Relaxed structures: bilayer PbF4

The layers stand free in vacuum.

One layer alone (4 F and 1 Pb atoms), relaxed in r2SCAN+rVV10:
5
Lattice="4.2936 0 0 0 4.2936 0 0 0 22.68" pbc="T T F"
F 2.147 2.147 11.322
F 2.147 0 13.274
F 0 2.147 13.274
Pb 2.147 2.147 13.274
F 2.147 2.147 15.227
